Relaxed structures: amorphous SiO2/HfO2 with an oxide layer of 50% In and 50% W

Each slab has the added oxide between SiO2 below and HfO2 above. Learned potentials melted, quenched and relaxed it. DFT then relaxed only its middle, for up to 12 steps.

A slab (Hf24In4O114Si24W4), relaxed in r2SCAN:
170
Lattice="10.5 0 0 0 10.5 0 0 0 30" pbc="T T F"
O 4.412 6.795 5.361
O 7.144 5.593 5.462
O 6.762 8.245 5.5
O 9.366 8.758 5.509
O 7.743 0.365 5.695
O 1.712 7.989 5.691
O 9.973 4.476 5.944
O 1.966 5.513 5.897
Si 6.051 6.814 5.876
Si 2.872 6.86 6.082
Si 7.913 9.271 6.09
O 7.751 3.126 6.24
Si 8.308 4.665 6.266
Si 0.274 8.526 6.329
O 5.55 1.588 6.371
Si 7.18 1.645 6.57
Si 0.908 4.649 6.803
O 0.64 10.018 6.82
O 3.124 0.401 6.921
O 1.903 3.441 7.326
Si 4.538 0.977 7.489
O 5.881 6.712 7.488
O 10.245 7.582 7.529
O 8.402 5.485 7.663
O 3.268 7.054 7.659
O 7.734 9.245 7.738
Si 1.796 0.036 7.791
O 4.245 4.676 7.864
O 7.498 1.3 8.148
O 0.429 5.288 8.235
Si 4.544 6.226 8.246
Si 3.195 3.532 8.338
Si 9.655 6.299 8.314
O 5.365 10.351 8.339
O 4.045 2.17 8.447
O 1.057 1.199 8.686
Si 6.973 10.341 8.697
O 2.264 9.379 8.837
O 2.673 3.94 9.825
O 4.761 6.484 9.814
O 9.352 6.564 9.861
O 7.114 10.038 10.228
Si 0.821 1.17 10.292
Si 2.531 9.293 10.418
O 9.945 0.406 10.7
O 0.696 2.684 10.946
O 1.887 7.845 10.929
O 4.05 9.247 10.871
O 1.947 0.22 10.987
O 7.113 6.409 11.091
Si 1.838 3.893 11.187
Si 8.611 5.871 11.154
Si 5.503 6.229 11.243
O 8.831 4.312 11.361
O 1.24 5.373 11.634
O 5.144 4.749 11.713
Si 7.155 10.496 11.792
O 7.358 1.583 11.917
Si 9.86 10.18 12.189
O 9.529 6.64 12.338
W 0.787 7.111 12.267
O 5.027 7.359 12.317
O 8.397 9.598 12.32
In 9.02 2.601 12.442
O 0.3 8.901 12.411
Si 4.637 8.934 12.362
O 2.68 3.437 12.456
O 5.85 9.96 12.535
O 10.246 0.907 13.173
In 5.471 3.904 13.477
O 3.596 9.263 13.537
O 7.269 5.016 13.906
O 2.559 1.326 13.958
Si 2.652 2.962 14.037
O 1.333 7.157 13.985
O 6.648 2.624 14.63
O 9.231 2.796 14.566
O 7.676 0.156 14.661
O 3.929 3.638 14.698
O 1.273 3.235 14.829
O 1.426 9.698 14.869
O 4.991 0.67 15.044
Hf 0.635 1.351 15.05
W 8.123 4.15 15.217
W 3.396 10.282 15.194
Si 6.562 1.122 15.282
Si 0.848 8.25 15.274
O 9.746 8.35 15.273
O 9.472 5.275 15.545
O 3.813 8.988 16.209
In 8.564 9.915 16.392
O 2.377 0.868 16.461
O 10.245 0.802 16.715
O 7.184 4.276 16.708
O 1.212 7.564 16.675
O 6.865 1.047 16.855
In 9.403 6.837 16.855
O 7.669 8.031 16.869
O 2.977 3.416 18.301
Hf 1.395 0.662 18.381
O 8.213 6.058 18.449
O 0.314 5.897 18.526
O 0.214 9.446 18.52
O 2.675 9.562 18.5
O 8.115 9.894 18.519
O 8.143 2.687 18.608
O 5.676 6.226 18.606
O 5.606 2.74 18.656
O 0.597 2.878 18.671
O 2.753 6.028 18.655
Hf 6.848 7.973 18.732
O 5.584 9.665 18.669
Hf 1.614 7.858 18.817
Hf 6.84 1.027 18.907
Hf 6.904 4.399 18.858
W 1.742 4.439 19.085
O 2.99 1.099 19.757
Hf 4.194 2.692 20.048
Hf 4.122 9.735 20.008
Hf 9.494 2.646 20.062
Hf 9.439 6.136 20.106
Hf 4.316 6.259 20.103
Hf 9.41 9.716 20.081
O 8.299 7.919 20.174
O 0.309 0.863 20.327
O 3.076 7.92 20.263
O 8.272 0.955 20.438
O 8.3 4.432 20.384
O 5.45 0.971 20.544
O 5.51 4.475 20.515
O 0.353 7.808 20.486
O 0.364 4.449 20.552
O 2.871 4.371 20.565
O 5.555 7.907 20.557
O 4.407 2.675 22.21
O 9.661 2.674 22.186
O 4.406 6.174 22.209
O 9.659 6.172 22.186
O 4.406 9.674 22.21
O 9.659 9.673 22.186
O 1.689 2.667 22.395
O 6.934 2.676 22.394
O 1.688 6.169 22.393
O 6.933 6.173 22.394
O 1.688 9.669 22.396
O 6.931 9.674 22.396
Hf 0.574 0.918 22.674
Hf 5.819 0.925 22.691
Hf 0.574 4.418 22.671
Hf 5.819 4.424 22.692
Hf 0.573 7.919 22.671
Hf 5.819 7.923 22.692
Hf 3.154 2.667 23.793
Hf 8.411 2.673 23.774
Hf 3.153 6.168 23.791
Hf 8.411 6.172 23.773
Hf 3.154 9.668 23.793
Hf 8.41 9.672 23.774
O 9.701 0.923 24.142
O 9.704 4.42 24.142
O 9.703 7.923 24.141
O 2.006 0.918 24.214
O 4.449 0.922 24.166
O 7.263 0.926 24.209
O 2.006 4.418 24.209
O 4.449 4.422 24.167
O 7.264 4.425 24.21
O 2.006 7.918 24.209
O 4.449 7.92 24.166
O 7.264 7.923 24.208

A slab (Hf24In4O114Si24W4), relaxed in r2SCAN:
170
Lattice="10.5 0 0 0 10.5 0 0 0 30" pbc="T T F"
O 4.008 6.889 5.344
O 0.987 2.714 5.482
O 1.86 5.415 5.47
O 1.375 8.033 5.528
O 0.278 0.039 5.675
O 5.607 4.732 5.714
O 6.736 7.254 5.729
Si 2.464 6.873 5.941
O 9.162 8.438 5.882
Si 5.41 6.345 6.038
O 5.872 1.86 6.065
Si 0.933 4.253 6.104
O 9.908 4.815 6.209
Si 0.179 8.973 6.181
Si 1.073 1.298 6.334
O 6.916 9.828 6.328
Si 6.163 3.413 6.532
Si 7.649 8.38 6.52
O 2.594 0.757 6.555
O 7.766 3.491 6.55
Si 6.219 0.589 7.062
Si 8.824 4.387 7.35
O 1.383 4.031 7.633
O 5.21 6.527 7.637
O 2.664 7.051 7.561
O 4.829 0.07 7.758
O 0.377 8.959 7.779
O 0.527 1.597 7.864
Si 3.307 0.58 8.01
O 5.564 3.476 8.032
O 8.032 5.595 8.03
O 7.77 8.082 8.13
O 7.292 1.156 8.174
Si 3.836 6.4 8.488
O 3.392 2.081 8.632
Si 0.557 3.048 8.612
O 9.531 3.603 8.59
O 3.46 4.846 8.611
Si 4.21 3.451 8.896
O 2.446 10.055 8.972
Si 7.906 6.799 9.113
Si 1.096 9.219 9.185
Si 7.632 1.15 9.774
O 4.092 7.088 9.898
O 1.33 7.775 9.87
O 9.299 6.896 9.961
O 9.163 1.66 10.107
O 1.186 2.963 10.113
O 6.693 6.616 10.168
O 0.165 9.973 10.253
O 4.526 3.497 10.432
O 6.537 1.965 10.622
Si 0.263 6.853 10.624
O 7.971 10.207 10.631
O 0.869 5.385 10.722
Si 9.519 0.312 10.979
Si 5.295 6.93 10.994
Si 1.217 3.966 11.396
O 5.327 8.255 11.849
Si 4.293 4.127 11.867
O 4.858 5.642 11.927
O 2.67 4.019 12.152
O 0.195 7.363 12.191
Si 6.506 2.227 12.258
O 9.846 0.56 12.515
O 7.883 3.07 12.54
O 0.06 3.573 12.473
O 5.241 3.157 12.761
O 8.123 7.93 12.942
In 6.615 9.363 12.882
O 6.452 0.824 12.976
O 8.806 5.46 13.135
Si 9.115 3.862 13.173
W 9.591 7.177 13.633
In 0.446 0.381 14.171
O 2.192 9.648 14.303
O 10.115 8.857 14.464
O 1.684 2.058 14.761
O 9.249 3.342 14.753
O 0.101 6.134 14.79
O 6.477 8.992 14.926
O 6.73 2.13 15.166
O 8.494 7.259 15.635
O 9.138 0.633 15.679
O 3.422 7.56 15.782
O 3.591 4.192 15.885
W 8.198 2.235 15.978
Si 7.058 8.046 16.015
W 2.565 9.198 15.985
W 2.191 3.02 16.164
In 9.625 5.338 16.408
O 3.848 10.266 16.361
Hf 9.762 9.072 16.469
O 0.981 10.394 16.474
O 0.822 3.984 16.607
Hf 4.104 5.978 16.695
O 6.016 6.978 16.69
O 0.913 7.901 16.672
O 8.051 4.033 16.891
O 7.738 8.825 17.351
O 2.492 1.972 17.569
O 7.579 1.827 17.697
O 2.736 6.083 18.092
O 10.373 1.864 18.331
O 10.246 6.047 18.291
O 2.478 9.131 18.313
O 5.146 5.45 18.411
O 5.211 2.289 18.517
O 10.325 9.263 18.501
Hf 1.236 0.46 18.551
Hf 6.648 3.804 18.593
O 5.333 9.108 18.628
In 6.337 0.437 18.69
Hf 1.281 7.433 18.69
Hf 6.462 7.32 18.84
O 7.614 5.641 18.87
O 8.086 0.402 19.875
O 2.781 0.594 19.902
Hf 9.419 2.16 20.02
O 7.893 3.399 19.978
O 2.788 3.897 19.982
Hf 3.802 5.584 20.048
Hf 9.274 5.675 20.023
Hf 3.844 9.238 20
Hf 3.951 2.308 20.083
O 7.976 7.749 20.053
O 2.737 7.445 20.228
Hf 9.181 9.29 20.15
O 0.15 0.402 20.505
O 5.221 0.416 20.547
O 5.319 3.99 20.51
O 10.366 3.987 20.493
O 5.276 7.287 20.459
O 0.034 7.382 20.462
O 4.14 2.175 22.166
O 9.39 2.178 22.155
O 4.14 5.674 22.166
O 9.394 5.68 22.152
O 4.136 9.182 22.167
O 9.39 9.188 22.152
O 1.422 2.179 22.358
O 6.668 2.176 22.36
O 1.422 5.676 22.354
O 6.668 5.679 22.352
O 1.419 9.18 22.359
O 6.666 9.179 22.353
Hf 0.305 0.431 22.64
Hf 5.551 0.428 22.649
Hf 0.307 3.927 22.637
Hf 5.555 3.927 22.646
Hf 0.309 7.428 22.635
Hf 5.553 7.428 22.647
Hf 8.145 2.177 23.743
Hf 8.144 5.679 23.737
Hf 8.143 9.179 23.738
Hf 2.892 2.175 23.752
Hf 2.891 5.673 23.75
Hf 2.89 9.177 23.753
O 4.187 0.427 24.128
O 9.439 0.431 24.115
O 4.188 3.923 24.122
O 9.438 3.929 24.108
O 4.189 7.426 24.122
O 9.441 7.431 24.105
O 1.744 0.429 24.173
O 6.998 0.426 24.171
O 1.744 3.928 24.173
O 6.999 3.931 24.168
O 1.746 7.425 24.168
O 7 7.43 24.166

A slab (Hf24In4O114Si24W4), relaxed in r2SCAN:
170
Lattice="10.5 0 0 0 10.5 0 0 0 30" pbc="T T F"
O 7.545 0.778 5.273
O 10.329 0.141 5.389
O 1.851 8.677 5.501
O 4.796 1.503 5.617
O 2.401 5.958 5.719
O 2.276 0.732 5.767
O 6.737 3.185 5.785
Si 8.825 0.057 6.002
Si 6.364 1.635 6.03
O 4.416 7.71 6.002
O 8.548 8.969 5.997
Si 1.202 10.078 6.095
O 6.147 5.694 6.197
Si 2.773 7.508 6.154
O 2.776 3.269 6.277
Si 3.366 1.736 6.384
O 0.393 4.509 6.733
Si 2.027 4.667 6.687
Si 6.69 4.343 6.898
O 9.346 6.672 6.938
Si 5.548 6.995 6.959
Si 8.456 7.984 7.263
O 8.212 4.478 7.44
O 8.913 0.657 7.534
Si 9.656 5.201 7.549
O 6.854 7.806 7.471
O 6.475 1.238 7.612
O 0.888 9.844 7.685
O 2.497 7.604 7.754
O 3.584 1.217 7.9
O 5.593 3.934 8.04
O 2.55 5.073 8.175
O 4.798 6.534 8.319
Si 7.773 1.135 8.596
O 9.142 8.653 8.567
Si 3.217 6.475 8.665
Si 0.05 9.358 8.987
O 10.115 5.268 9.096
O 8.306 2.513 9.274
Si 3.896 1.127 9.453
Si 5.368 3.708 9.636
O 7.339 0.211 9.853
O 5.129 2.114 9.86
O 10.124 0.049 10.007
O 0.946 8.429 10.005
O 4.294 10.134 9.976
O 2.522 1.571 10.198
O 2.858 6.578 10.223
O 4.057 4.341 10.295
O 6.702 4.298 10.345
Si 7.954 3.317 10.66
Si 10.428 5.084 10.68
O 1.437 4.541 10.999
Si 2.941 5.164 11.09
O 9.267 4.081 11.208
Si 7.217 0.627 11.433
O 10.358 6.534 11.424
Si 0.76 7.861 11.522
Si 10.069 0.046 11.624
Si 4.45 9.839 11.584
O 7.338 2.224 11.677
Si 2.253 1.404 11.789
O 4.423 8.274 11.983
O 5.887 10.459 12.036
O 0.665 1.122 12.071
O 3.138 0.062 12.25
O 8.57 0.122 12.177
O 10.484 9.092 12.337
O 3.529 5.705 12.5
O 1.954 7.73 12.616
O 2.776 2.625 12.652
Si 3.513 7.285 12.901
O 8.03 6.443 13.966
O 3.978 7.478 14.435
O 4.872 0.977 14.492
In 2.985 1.84 14.531
In 0.355 9.205 14.61
O 1.363 0.646 14.828
O 10.341 4.995 14.765
O 7.636 1.744 15.051
W 8.825 5.891 15.373
O 9.856 7.67 15.645
W 6.198 1.029 15.698
O 2.724 3.433 15.727
O 7.94 4.37 15.766
O 2.069 6.174 15.905
O 9.625 10.252 16.045
O 4.497 5.008 16.081
W 3.953 6.663 16.16
O 6.69 9.866 16.162
Hf 0.998 4.367 16.309
O 1.559 9.039 16.289
Hf 0.843 0.589 16.802
O 0.05 2.558 16.767
O 5.688 2.263 16.904
O 7.879 6.872 16.856
O 5.398 7.228 17.019
Hf 8.324 8.876 17.005
In 8.447 2.862 17.108
O 2.854 1.49 17.3
O 10.413 5.674 17.351
Hf 0.966 7.421 17.389
Hf 3.937 3.409 17.477
O 3.045 7.212 17.776
O 8.388 1.012 18.126
O 2.159 4.156 18.286
O 9.89 8.591 18.262
O 7.925 4.492 18.384
O 4.641 10.25 18.398
O 5.157 4.755 18.622
Hf 6.78 6.422 18.644
O 1.626 10.253 18.571
O 7.109 8.595 18.658
W 3.106 0.645 19.098
O 4.358 2.302 19.222
O 1.221 7.373 19.555
In 3.228 6.606 19.737
O 8.574 6.68 19.773
O 5.165 7.336 19.817
O 9.963 2.763 19.89
Hf 5.564 9.303 19.903
Hf 8.627 1.116 20.066
O 2.105 1.822 20.124
Hf 1.426 3.67 20.181
Hf 8.683 4.448 20.199
Hf 9.944 8.118 20.18
O 7.253 2.663 20.296
Hf 5.489 3.598 20.276
O 3.664 10.189 20.639
O 9.995 10.15 20.59
O 3.297 4.793 20.706
O 0.062 5.093 20.75
O 6.783 5.164 20.722
O 7.011 10.424 20.71
O 1.682 3.692 22.367
O 5.183 3.692 22.364
O 8.686 3.694 22.362
O 1.675 8.944 22.359
O 5.184 8.942 22.359
O 8.694 8.944 22.359
O 1.682 0.971 22.554
O 5.184 0.967 22.555
O 8.685 0.97 22.551
O 1.681 6.218 22.555
O 5.182 6.217 22.556
O 8.683 6.22 22.551
Hf 3.43 5.103 22.849
Hf 6.933 5.104 22.846
Hf 10.431 5.101 22.847
Hf 3.431 10.356 22.843
Hf 6.936 10.355 22.841
Hf 10.434 10.351 22.845
Hf 1.682 2.437 23.949
Hf 5.184 2.439 23.946
Hf 8.685 2.437 23.945
Hf 1.68 7.691 23.944
Hf 5.183 7.689 23.943
Hf 8.685 7.689 23.942
O 3.433 3.732 24.322
O 6.935 3.731 24.317
O 10.429 3.729 24.321
O 3.429 8.983 24.311
O 6.936 8.982 24.311
O 10.434 8.981 24.322
O 3.433 1.291 24.37
O 6.934 1.29 24.369
O 10.433 1.286 24.372
O 3.431 6.543 24.371
O 6.933 6.542 24.37
O 10.43 6.538 24.371

A slab (Hf24In4O114Si24W4), relaxed in r2SCAN:
170
Lattice="10.5 0 0 0 10.5 0 0 0 30" pbc="T T F"
O 3.939 5.173 5.331
O 6.318 6.711 5.308
O 8.316 8.392 5.487
O 9.181 1.003 5.628
O 1.421 1.264 5.562
O 1.202 4.577 5.626
O 3.978 0.631 5.763
O 8.992 4.563 5.824
O 10.44 6.802 5.834
O 5.67 9.144 5.795
O 0.269 9.429 5.763
O 6.534 1.057 5.987
Si 5.37 5.598 6
Si 0.126 0.5 6.145
Si 6.825 8.054 6.069
O 6.305 4.277 6.156
Si 2.709 4.539 6.219
Si 9.786 8.22 6.193
Si 10.389 5.257 6.307
Si 5.329 0.082 6.437
Si 2.78 1.459 6.431
O 3.137 3.019 6.516
Si 7.97 1.132 6.71
Si 7.769 4.099 6.814
O 8.038 2.604 7.345
O 4.993 6.322 7.4
O 2.613 5.385 7.603
O 7.034 8.044 7.698
O 0.086 0.824 7.758
O 9.595 8.329 7.808
O 8.042 10.459 7.821
O 2.591 0.856 7.932
O 10.423 5.112 7.941
O 5.168 0.045 8.06
O 7.86 4.992 8.164
Si 3.793 6.082 8.443
Si 8.206 8.943 8.387
Si 1.27 0.757 8.859
Si 9.235 4.966 9.034
O 3.268 7.506 9.196
O 1.475 9.718 9.421
O 4.256 4.944 9.549
Si 5.04 0.594 9.575
O 4.71 2.204 9.658
O 1.212 1.907 9.944
O 9.187 6.339 9.859
Si 2.795 8.903 9.999
O 7.886 8.911 9.962
O 9.403 3.719 10.066
O 3.972 10.023 10.144
O 6.382 0.455 10.486
Si 4.426 3.606 10.468
Si 7.254 9.787 11.193
O 3.023 3.314 11.256
Si 1.8 2.254 11.428
O 5.706 3.938 11.474
Si 9.079 6.433 11.457
O 2.39 8.676 11.564
Si 9.726 3.768 11.669
O 9.593 7.873 11.843
O 7.552 5.943 11.869
O 10.093 5.298 12.041
O 8.584 10.318 11.999
O 2.277 0.879 12.098
O 0.449 2.845 12.146
O 6.404 9.001 12.331
Si 6.933 4.508 12.361
O 8.284 3.495 12.467
Si 2.022 9.859 12.64
Si 9.48 9.193 12.765
O 0.449 9.761 13.022
O 6.564 4.639 13.947
O 2.783 3.334 14.025
O 2.911 9.681 13.958
O 8.745 8.592 14.089
Hf 6.313 8.8 14.335
O 4.625 7.504 14.518
O 9.577 5.849 14.829
In 8.447 4.236 14.986
O 7.377 10.462 14.975
In 5.588 5.836 15.428
O 8.497 2.317 15.634
Hf 9.662 7.603 15.645
Hf 3.09 8.626 15.603
W 2.936 3.166 15.71
O 6.995 7.44 15.7
O 1.135 7.985 15.716
O 10.105 0.049 15.824
O 4.314 2.027 16.05
O 5.205 9.467 16.023
O 1.603 2.001 16.151
O 4.009 4.776 16.171
W 8.396 0.66 16.312
O 7.252 4.813 16.649
O 1.755 4.423 16.783
O 2.823 10.192 16.991
O 3.495 7.205 17.105
O 8.588 9.02 17.096
Hf 0.904 0.507 17.331
Hf 4.743 0.521 17.422
O 6.831 0.648 17.409
O 9.132 6.625 17.438
Hf 6.653 8.432 17.564
W 2.73 5.695 17.692
O 9.465 1.121 17.965
O 9.175 3.786 18.33
W 8.024 5.134 18.337
O 6.471 6.62 18.429
O 5.175 9.389 18.601
O 0.535 9.341 18.701
O 3.879 5.045 18.829
O 1.357 6.258 18.759
O 1.262 1.758 19.016
O 4.377 1.897 18.997
Hf 9.453 7.983 18.989
O 6.834 4.289 19.497
O 7.717 8.723 19.503
O 9.024 6.048 19.731
Hf 9.663 2.134 19.75
O 7.8 1.787 20.084
In 5.388 5.66 20.238
Hf 2.777 2.304 20.296
Hf 5.979 2.237 20.464
O 1.948 4.109 20.456
Hf 0.519 5.457 20.535
In 5.925 9.145 20.529
Hf 1.084 9.691 20.636
O 0.086 7.675 20.801
O 2.54 0.414 20.925
O 10.115 0.443 20.939
O 9.899 3.847 20.948
O 5.218 0.517 21.05
O 4.688 3.745 21.018
O 4.798 7.449 20.977
O 0.855 2.199 22.633
O 6.105 2.199 22.635
O 0.855 5.708 22.631
O 6.105 5.704 22.635
O 0.857 9.206 22.632
O 6.106 9.205 22.635
O 3.578 2.209 22.829
O 8.827 2.21 22.829
O 3.578 5.708 22.83
O 8.826 5.709 22.827
O 3.578 9.208 22.828
O 8.829 9.207 22.828
Hf 4.694 0.458 23.118
Hf 9.944 0.459 23.116
Hf 4.692 3.959 23.122
Hf 9.941 3.96 23.118
Hf 4.693 7.46 23.119
Hf 9.943 7.458 23.116
Hf 2.107 2.205 24.218
Hf 7.358 2.206 24.219
Hf 2.107 5.707 24.217
Hf 7.358 5.707 24.22
Hf 2.107 9.207 24.217
Hf 7.359 9.207 24.219
O 0.814 0.458 24.589
O 3.255 0.458 24.642
O 6.065 0.459 24.591
O 8.506 0.457 24.642
O 0.815 3.959 24.587
O 3.255 3.957 24.645
O 6.065 3.957 24.593
O 8.506 3.959 24.645
O 0.814 7.46 24.589
O 3.255 7.457 24.643
O 6.065 7.461 24.591
O 8.507 7.456 24.643

A slab (Hf24In4O114Si24W4), relaxed in r2SCAN:
170
Lattice="10.5 0 0 0 10.5 0 0 0 30" pbc="T T F"
O 1.486 5.811 5.167
O 2.027 2.975 5.422
O 1.448 0.438 5.46
O 0.643 8.482 5.523
O 9.312 0.175 5.841
O 3.98 1.221 5.838
O 10.128 4.132 5.919
Si 1.259 4.335 5.88
O 6.756 0.891 6.003
Si 1.515 7.2 6.076
O 5.111 9.277 6.084
Si 0.287 9.986 6.082
Si 2.407 1.551 6.156
O 3.102 7.544 6.289
Si 5.26 0.381 6.409
Si 8.188 0.898 6.815
Si 4.492 8.036 6.967
O 8.543 2.497 7.142
O 7.865 5.227 7.096
Si 9.067 4.085 7.175
O 5.612 6.841 7.163
O 1.867 4.511 7.383
O 0.76 6.857 7.482
O 0.387 9.993 7.705
O 2.063 1.444 7.786
O 5.217 0.581 8.009
Si 6.961 6.324 7.961
O 8.077 10.421 8.161
Si 0.943 5.465 8.303
O 10.018 4.666 8.426
O 7.754 7.709 8.394
O 4.125 8.691 8.424
Si 0.948 0.635 8.707
O 10.232 1.664 9.077
Si 7.767 9.143 9.144
Si 4.861 9.972 9.117
O 6.537 5.458 9.293
O 1.573 5.856 9.746
O 6.278 9.421 9.738
O 8.19 3.392 9.91
O 1.525 0.054 10.073
O 4.079 0.272 10.266
Si 9.361 2.312 10.288
O 8.852 8.719 10.32
Si 7.544 4.809 10.415
O 8.736 5.912 10.475
O 8.603 1.075 11.033
Si 2.709 0.577 11.073
O 10.427 3.062 11.234
Si 9.118 7.321 11.151
Si 1.524 6.228 11.338
O 2.43 2.169 11.404
O 0.176 7.149 11.597
O 6.798 4.578 11.826
O 2.573 7.284 11.994
Si 1.311 3.185 12.06
O 1.677 4.773 12.068
O 2.752 10.14 12.354
O 8.238 7.353 12.494
Si 8.134 0.857 12.569
O 5.973 8.826 12.697
O 6.589 1.274 12.775
In 4.383 7.648 12.831
O 8.341 9.851 13.091
Si 6.129 4.727 13.319
Si 7.429 8.518 13.286
O 9.056 1.838 13.448
O 5.003 5.844 13.381
O 1.028 2.725 13.588
In 1.537 9.128 13.552
O 5.352 3.331 13.729
Si 5.816 1.835 14.07
Si 10.457 1.683 14.23
O 0.503 0.196 14.296
O 7.288 4.997 14.436
O 4.59 0.814 14.498
O 3.551 8.742 14.53
O 7.426 7.945 14.79
O 0.985 7.796 14.999
O 6.771 1.827 15.389
O 10.052 2.232 15.742
Hf 8.1 6.305 15.662
W 4.257 9.927 15.748
O 10.007 5.687 16.159
O 5.605 9.04 16.405
W 0.474 7.201 16.596
O 9.226 7.975 16.658
O 2.933 9.941 16.906
O 4.923 1.024 17.026
O 1.927 6.259 17.192
O 6.935 6.402 17.246
O 0.513 0.232 17.285
O 7.783 0.245 17.281
W 6.574 1.575 17.263
W 0.038 1.921 17.485
O 1.434 3.027 17.531
O 6.852 3.398 17.516
In 5.307 5.072 17.738
In 7.481 8.728 17.672
O 0.941 8.235 18.207
O 9.13 2.192 18.673
Hf 1.975 10.163 18.869
O 4.161 3.772 18.974
O 4.266 6.343 19.028
O 6.392 1.514 19.231
Hf 2.276 6.821 19.215
O 0.911 1.474 19.306
O 8.819 8.142 19.273
O 3.345 1.139 19.44
O 6.28 8.305 19.361
O 6.45 4.984 19.486
Hf 2.29 3.04 19.578
O 1.564 4.929 19.558
O 8.951 4.946 19.571
O 3.139 8.684 19.582
Hf 7.554 3.305 19.728
Hf 7.537 6.652 19.918
O 0.845 9.964 20.585
Hf 4.88 1.534 20.742
O 0.796 6.952 20.699
Hf 4.794 8.203 20.734
Hf 4.814 4.937 20.814
Hf 9.979 8.517 20.847
Hf 10.116 1.388 20.913
Hf 10.459 5.049 20.877
O 0.793 3.137 21.098
O 6.085 3.211 21.138
O 8.742 2.88 21.297
O 3.524 3.145 21.305
O 3.47 6.566 21.311
O 6.075 6.611 21.295
O 4.629 10.139 21.256
O 8.883 10.26 21.334
O 8.868 6.697 21.42
O 4.755 1.391 22.987
O 10.002 1.401 22.975
O 4.759 4.894 22.984
O 10.004 4.898 22.978
O 4.76 8.386 22.99
O 10.007 8.395 22.979
O 2.229 1.386 23.171
O 7.475 1.401 23.178
O 2.229 4.886 23.172
O 7.477 4.903 23.183
O 2.233 8.385 23.177
O 7.477 8.398 23.182
Hf 3.345 3.138 23.464
Hf 8.591 3.151 23.463
Hf 3.347 6.634 23.468
Hf 8.593 6.65 23.467
Hf 3.345 10.137 23.469
Hf 8.59 10.15 23.462
Hf 0.755 1.389 24.559
Hf 6.007 1.396 24.572
Hf 0.756 4.886 24.562
Hf 6.006 4.896 24.574
Hf 0.757 8.387 24.563
Hf 6.008 8.394 24.576
O 4.712 3.146 24.941
O 9.963 3.146 24.935
O 4.709 6.638 24.949
O 9.961 6.644 24.941
O 4.709 10.143 24.948
O 9.96 10.15 24.933
O 1.904 3.135 24.985
O 7.155 3.147 24.994
O 1.902 6.634 24.986
O 7.155 6.65 25
O 1.9 10.136 24.986
O 7.152 10.147 24.991
